Relaxed structures: Ag(001) on Al-ended V2AlC(0001) (211 MAX structure)

The metal film is strained to fit the substrate, and the learned potential PET-MAD placed it. DFT then relaxed the substrate's upper half and the film's two nearest planes, with the rest of the film rigid.

The substrate's slab alone (24 Al, 24 C and 48 V atoms), relaxed in r2SCAN+rVV10:
96
Lattice="-4.3199 7.4824 0 -7.1999 -7.4824 0 0 0 30.6631" pbc="T T F"
V -7.202 -5.817 5.5
V -8.642 -3.323 5.5
V -5.762 -3.323 5.5
V -10.082 -0.829 5.5
V -7.202 -0.829 5.5
V -4.322 -0.829 5.5
V -1.442 -0.829 5.5
V -8.642 1.665 5.5
V -5.762 1.665 5.5
V -2.882 1.665 5.5
V -7.202 4.159 5.5
V -4.322 4.159 5.5
C -5.762 -4.986 6.545
C -7.202 -2.492 6.545
C -4.322 -2.492 6.545
C -8.642 0.002 6.545
C -5.762 0.002 6.545
C -2.882 0.002 6.545
C -0.002 0.002 6.545
C -7.202 2.496 6.545
C -4.322 2.496 6.545
C -1.442 2.496 6.545
C -5.762 4.99 6.545
C -2.882 4.99 6.545
V -7.202 -4.155 7.694
V -4.322 -4.155 7.694
V -8.642 -1.661 7.694
V -5.762 -1.661 7.694
V -2.882 -1.661 7.694
V -10.082 0.833 7.694
V -7.202 0.833 7.694
V -4.322 0.833 7.694
V -1.442 0.833 7.694
V -5.762 3.327 7.694
V -2.882 3.327 7.694
V -4.322 5.821 7.694
Al -7.2 -5.82 9.853
Al -8.64 -3.325 9.853
Al -5.76 -3.325 9.853
Al -10.08 -0.831 9.853
Al -7.2 -0.831 9.853
Al -4.32 -0.831 9.853
Al -1.44 -0.831 9.853
Al -8.64 1.663 9.853
Al -5.76 1.663 9.853
Al -2.88 1.663 9.853
Al -7.2 4.157 9.853
Al -4.32 4.157 9.853
V -7.2 -4.157 12.003
V -4.32 -4.157 12.003
V -8.64 -1.663 12.003
V -5.76 -1.663 12.003
V -2.88 -1.663 12.003
V -10.08 0.831 12.003
V -7.2 0.831 12.003
V -4.32 0.831 12.003
V -1.44 0.831 12.003
V -5.76 3.326 12.003
V -2.88 3.326 12.003
V -4.32 5.82 12.003
C -5.76 -4.988 13.129
C -7.2 -2.494 13.129
C -4.32 -2.494 13.129
C -8.64 0 13.129
C -5.76 0 13.129
C -2.88 0 13.129
C 0 0 13.129
C -7.2 2.494 13.129
C -4.32 2.494 13.129
C -1.44 2.494 13.129
C -5.76 4.988 13.129
C -2.88 4.988 13.129
V -7.2 -5.82 14.257
V -8.64 -3.326 14.257
V -5.76 -3.326 14.257
V -10.08 -0.832 14.257
V -7.2 -0.832 14.257
V -4.32 -0.832 14.257
V -1.44 -0.831 14.257
V -8.64 1.663 14.257
V -5.76 1.663 14.257
V -2.88 1.663 14.257
V -7.2 4.157 14.257
V -4.32 4.157 14.257
Al -7.199 -4.156 16.409
Al -4.319 -4.156 16.409
Al -8.639 -1.662 16.409
Al -5.759 -1.662 16.409
Al -2.879 -1.662 16.409
Al -10.079 0.833 16.409
Al -7.199 0.833 16.409
Al -4.319 0.832 16.409
Al -1.439 0.833 16.409
Al -5.759 3.327 16.409
Al -2.879 3.327 16.409
Al -4.319 5.821 16.409

The strained film alone (44 Ag atoms), relaxed in r2SCAN+rVV10:
44
Lattice="-4.3199 7.4824 0 -7.1999 -7.4824 0 0 0 30.6631" pbc="T T F"
Ag -5.489 -5.407 18.438
Ag -8.762 -3.367 18.438
Ag -6.013 -2.686 18.438
Ag -3.264 -2.006 18.438
Ag -9.285 -0.646 18.438
Ag -6.536 0.035 18.438
Ag -3.787 0.715 18.438
Ag -1.038 1.395 18.438
Ag -7.06 2.755 18.438
Ag -4.311 3.436 18.438
Ag -4.834 6.156 18.438
Ag -7.124 -4.388 20.56
Ag -4.375 -3.708 20.56
Ag -7.647 -1.667 20.56
Ag -4.898 -0.987 20.56
Ag -2.149 -0.307 20.56
Ag -10.92 0.374 20.56
Ag -8.171 1.054 20.56
Ag -5.422 1.734 20.56
Ag -2.673 2.414 20.56
Ag -5.945 4.455 20.56
Ag -3.196 5.135 20.56
Ag -5.486 -5.408 22.726
Ag -8.759 -3.368 22.726
Ag -6.01 -2.688 22.726
Ag -3.261 -2.007 22.726
Ag -9.283 -0.647 22.726
Ag -6.534 0.033 22.726
Ag -3.785 0.713 22.726
Ag -1.036 1.394 22.726
Ag -7.057 2.754 22.726
Ag -4.308 3.434 22.726
Ag -4.832 6.155 22.726
Ag -7.123 -4.388 24.763
Ag -4.374 -3.708 24.763
Ag -7.646 -1.667 24.763
Ag -4.897 -0.987 24.763
Ag -2.148 -0.307 24.763
Ag -10.919 0.373 24.763
Ag -8.17 1.053 24.763
Ag -5.421 1.734 24.763
Ag -2.672 2.414 24.763
Ag -5.944 4.455 24.763
Ag -3.195 5.135 24.763
